Relaxed surfaces of WAlGe (P3212)

Miller indices refer to the conventional cell with roughly a = 4.8 Å, c = 6.7 Å. A slab's termination, or an adsorbate's site, needn't be the most stable one. Unless it was free, the lattice is the bulk crystal's, which may come from another functional.

A (0001) slab (6 Al, 6 Ge and 6 W atoms), relaxed in r2SCAN:
18
Lattice="4.8165 0 0 -2.4083 4.1712 0 0 0 25.8647" pbc="T T F"
Ge 3.408 0.805 7.088
Al 0.894 2.145 7.24
W -1.575 3.566 7.594
W 1.364 3.546 9.49
Ge 1.342 0.83 9.61
Al -1.092 2.078 9.587
Al 2.483 0.018 11.806
W 0.062 1.384 11.83
Ge 2.474 2.768 11.802
W -1.179 3.533 14.034
Ge 3.634 0.759 14.063
Al 1.257 2.142 14.058
Ge 1.39 0.747 16.255
Al -1.155 2.186 16.277
W 1.345 3.579 16.374
W -0.108 1.024 18.27
Al -0.104 3.873 18.625
Ge 2.401 2.549 18.777

A (2-1-11) slab (15 Al, 15 Ge and 15 W atoms), relaxed in r2SCAN:
45
Lattice="8.2312 0 0 4.0035 7.1919 0 0 0 24.6431" pbc="T T F"
Ge 2.958 0.975 7.405
Al 9.622 3.37 7.55
Ge 8.159 1.279 7.654
Al 6.566 3.784 7.666
Ge 10.964 5.516 7.807
Al 5.542 0.962 7.91
W 8.352 5.843 7.864
W 5.268 6.181 7.881
W 4.023 3.191 8.262
W 1.492 1.723 9.743
Ge 8.262 4.004 9.739
Al 6.779 6.556 9.869
W 6.53 2.147 10.036
Al 11.951 6.947 9.964
Ge 5.123 4.629 10.087
W 9.343 6.383 10.168
Al 2.611 4.034 10.339
Ge 4.013 1.575 10.417
Ge 1.466 0.079 11.968
Al 8.277 2.489 12.019
W 6.909 4.873 11.976
Ge 6.547 0.543 12.322
Al 5.135 2.945 12.322
W 3.683 5.415 12.322
Al 8.009 7.17 12.625
W 2.589 2.333 12.667
Ge 9.425 4.757 12.675
Ge 6.878 3.259 14.226
Al 5.412 5.68 14.304
W 8.316 0.941 14.475
W 5.154 1.338 14.607
Ge 3.67 3.775 14.556
Al 10.558 6.129 14.679
Al 9.412 3.265 14.774
Ge 2.689 0.729 14.904
W 7.975 5.534 14.9
W 5.462 4.037 16.381
Al 6.67 1.625 16.733
W 1.039 1.544 16.779
W 10.475 4.403 16.762
Ge 4.057 6.295 16.836
Al 3.706 2.103 16.977
Ge 9.124 6.685 16.989
Al 6.585 6.424 17.093
Ge 7.916 3.889 17.238

A (11-21) slab (15 Al, 15 Ge and 15 W atoms), relaxed in r2SCAN:
45
Lattice="8.2312 0 0 -4.0035 7.1919 0 0 0 24.5641" pbc="T T F"
Al 4.197 4.596 7.369
Ge 2.762 2.293 7.456
Al 5.462 2.01 7.593
Ge -0.043 6.497 7.679
Al 0.179 2.298 7.82
W -2.631 7.084 7.815
W -1.48 4.339 7.912
Ge 3.014 6.933 7.88
W 1.631 4.613 8.145
Al 2.897 0.741 9.706
W 4.228 3.09 9.762
W 5.436 0.226 9.946
Ge -2.606 5.42 9.861
Ge -1.429 2.596 9.984
Al -0.059 4.971 10.056
W 0.278 0.564 10.168
Ge 1.642 3.002 10.259
Al 3.069 5.397 10.309
Ge 4.222 1.466 11.981
Al 5.656 3.882 12.016
W -1.19 6.304 12.006
Al 6.776 0.946 12.282
W -0.047 3.341 12.282
Ge 1.378 5.766 12.282
Al 1.655 1.395 12.548
W 3.098 3.784 12.559
Ge 4.469 6.159 12.583
Ge -1.165 4.652 14.305
Al 0.233 7.064 14.255
W 5.599 2.274 14.396
Al 1.383 4.123 14.508
Ge -0.026 1.772 14.58
W 2.795 6.617 14.618
Ge 3.014 2.117 14.703
W -2.346 6.954 14.802
Al 4.48 4.649 14.858
W 0.248 5.426 16.419
Ge 5.606 0.571 16.684
W 1.522 2.574 16.652
W 4.48 2.904 16.749
Al -1.068 3.032 16.744
Ge 2.708 4.879 16.885
Al 0.114 0.315 16.971
Ge -2.329 5.285 17.108
Al 2.989 0.468 17.195

A (10-10) slab (9 Al, 9 Ge and 9 W atoms), relaxed in r2SCAN with the first 9 atoms held:
27
Lattice="4.8165 0 0 0 6.6748 0 0 0 26.5299" pbc="T T F"
W 0 0 11.541
Ge 3.566 2.225 12.179
Ge 1.25 4.45 12.179
Al 2.408 0 12.896
W 1.177 2.225 13.58
W 3.639 4.45 13.58
Ge 0 0 14.344
Al 3.616 2.225 14.989
Al 1.2 4.45 14.989
W 2.408 0 7.808
Ge 1.105 2.225 7.863
Ge 3.712 4.449 7.863
Al 0 0 8.799
W 3.464 2.192 9.278
W 1.353 4.483 9.278
Ge 2.408 0 10.332
Al 1.142 2.253 10.726
Al 3.675 4.422 10.726
W 2.408 0 15.759
Ge 1.108 2.194 16.285
Ge 3.708 4.48 16.285
Al 0 0 17.227
W 3.471 2.281 17.686
W 1.346 4.394 17.686
Ge 2.408 0 18.583
Al 0.928 2.106 18.961
Al 3.888 4.568 18.961

A (10-11) slab (9 Al, 9 Ge and 9 W atoms), relaxed in r2SCAN with the first 11 atoms held:
27
Lattice="4.8165 0 0 2.4083 7.871 0 0 0 25.3765" pbc="T T F"
Al 3.608 0.457 10.932
Ge 5.975 5.719 10.907
Ge 2.408 2.685 11.565
W 3.586 4.976 12.096
Ge 3.658 7.606 12.086
W 4.817 1.96 12.725
Al 6.025 4.23 13.29
W 6.047 6.863 13.275
Al 2.408 1.242 13.874
Ge 3.566 3.509 14.445
Al 3.608 6.117 14.469
Ge 3.662 7.335 7.5
Ge 4.907 4.841 8.067
Ge 3.459 1.911 8.546
W 6.085 7.224 8.574
W 2.4 4.152 9.202
W 1.193 1.191 9.768
Al 3.637 6.398 9.822
Al 4.797 3.426 10.309
Ge 4.826 0.514 15.164
W 1.09 2.819 15.627
Ge 6.13 5.426 15.585
W 4.838 7.552 16.19
W 3.832 4.582 16.727
Al 3.412 1.973 16.954
Al 2.482 6.931 17.375
Al 1.446 4.366 17.936

A (11-20) slab (30 Al, 30 Ge and 30 W atoms), relaxed in r2SCAN:
90
Lattice="8.3425 0 0 0 13.3496 0 0 0 26.7814" pbc="T T F"
Ge 5.748 10.886 7.078
Al 0.162 11.23 7.28
W 3.072 10.958 7.582
Al 1.817 8.855 8.077
Ge 3.471 0.031 8.266
Ge 7.311 8.921 8.296
Al 6.46 13.22 8.305
Ge 7.712 2.235 8.53
W 4.615 9.033 8.55
Al 5.966 6.614 8.61
Ge 3.286 6.78 8.569
W 0.788 0.029 8.713
Al 2.31 2.262 8.663
W 5.052 1.963 8.947
W 0.48 6.838 8.953
Al 4.221 4.443 9.542
Ge 1.324 4.432 9.706
Ge 1.499 11.061 9.741
W 6.996 4.459 9.763
W 7.046 11.108 9.776
Al 4.226 11.253 9.837
W 0.532 8.771 10.74
W 5.028 0.197 10.79
Ge 3.355 8.916 10.877
Al 6.119 8.897 10.872
Al 2.223 13.319 10.914
W 0.794 2.185 10.984
Al 2.024 6.635 11.042
Ge 7.717 13.34 10.992
Ge 3.496 2.289 11.056
Al 6.468 2.301 11.139
Ge 7.405 6.626 11.15
W 4.71 6.667 11.105
Al 0.02 4.425 12.148
Al 0.041 11.103 12.149
W 2.823 4.468 12.195
Ge 5.593 4.459 12.183
W 2.84 11.115 12.215
Ge 5.601 11.11 12.164
Al 6.336 0.011 13.327
Al 1.962 8.909 13.278
W 4.745 8.884 13.313
Ge 7.493 8.884 13.276
W 0.748 0.006 13.39
Ge 3.537 0 13.372
W 4.919 2.219 13.391
Ge 7.708 2.225 13.409
Al 2.165 2.214 13.455
W 0.574 6.69 13.469
Ge 3.322 6.691 13.506
Al 6.133 6.665 13.503
Ge 1.43 4.465 14.618
Al 4.213 4.472 14.632
W 7.012 4.459 14.566
Ge 1.422 11.115 14.599
Al 4.191 11.149 14.634
W 6.994 11.107 14.586
Ge 3.234 8.949 15.632
Al 2.297 13.274 15.642
W 0.539 8.907 15.676
Al 6.195 8.939 15.739
Ge 7.667 13.285 15.726
W 4.965 0.04 15.798
Ge 3.546 2.235 15.79
Al 6.395 2.256 15.868
Al 1.947 6.677 15.909
Ge 7.526 6.659 15.904
W 0.857 2.028 15.991
W 4.703 6.803 16.042
Al 0.055 4.322 16.945
W 2.875 4.467 17.005
Ge 5.67 4.513 17.041
W 2.825 11.116 17.019
Ge 5.495 11.142 17.075
Al 0.05 11.132 17.239
W 0.881 0.262 17.834
W 4.651 8.737 17.828
W 4.959 2.196 18.068
Al 6.482 13.312 18.119
W 0.444 6.542 18.232
Ge 7.457 8.795 18.212
Al 1.795 8.961 18.171
Ge 3.54 13.339 18.252
Ge 7.642 2.194 18.515
Al 2.288 2.355 18.477
Ge 3.139 6.653 18.485
Al 5.988 6.719 18.704
W 7.243 4.617 19.199
Al 4.333 4.344 19.501
Ge 1.577 4.689 19.703

A (11-22) slab (18 Al, 18 Ge and 18 W atoms), relaxed in r2SCAN:
54
Lattice="8.2312 0 0 0 8.3425 0 0 0 25.2302" pbc="T T F"
Al 5.707 2.055 7.345
Ge 5.672 7.485 7.306
W 5.537 4.759 7.538
Al 3.245 0.359 7.597
Ge 3.205 5.662 7.655
W 3.237 3.064 7.878
Al 0.793 2.002 7.968
Ge 0.794 7.537 8.115
W 0.858 4.789 8.297
Ge 7.096 3.396 9.196
Al 7.078 6.237 9.241
W 7.109 0.671 9.263
Ge 4.631 1.483 9.666
W 4.553 7.058 9.658
Al 4.623 4.196 9.803
W 2.181 0.618 10.086
Al 2.134 6.222 10.058
Ge 2.169 3.397 10.151
W 0.24 4.806 11.238
Ge 0.248 7.586 11.226
Al 0.282 2.031 11.251
Al 6.027 0.034 11.587
Ge 6.019 5.657 11.642
W 6.078 2.85 11.651
Al 3.588 2.069 12.004
Ge 3.573 7.589 12.033
W 3.538 4.845 12.057
W 1.704 0.673 13.174
Ge 1.669 3.418 13.197
Al 1.654 6.24 13.226
Ge 7.454 1.486 13.588
Al 7.446 4.206 13.644
W 7.395 7.021 13.58
W 5.002 0.635 13.993
Ge 4.994 3.415 14.004
Al 4.96 6.202 13.979
W 3.061 4.789 15.144
Ge 3.073 7.568 15.079
Al 3.108 2.051 15.172
Al 0.618 0.025 15.427
W 0.689 2.886 15.573
Ge 0.611 5.654 15.564
Al 6.395 2.065 15.99
W 6.364 4.842 15.967
Ge 6.377 7.568 16.034
W 4.384 0.618 16.933
Ge 4.447 3.365 17.115
Al 4.449 6.173 17.262
W 2.005 7.235 17.353
Ge 2.037 1.491 17.575
Al 1.996 4.53 17.633
W 7.936 0.588 17.692
Ge 7.801 3.314 17.925
Al 7.766 6.226 17.885
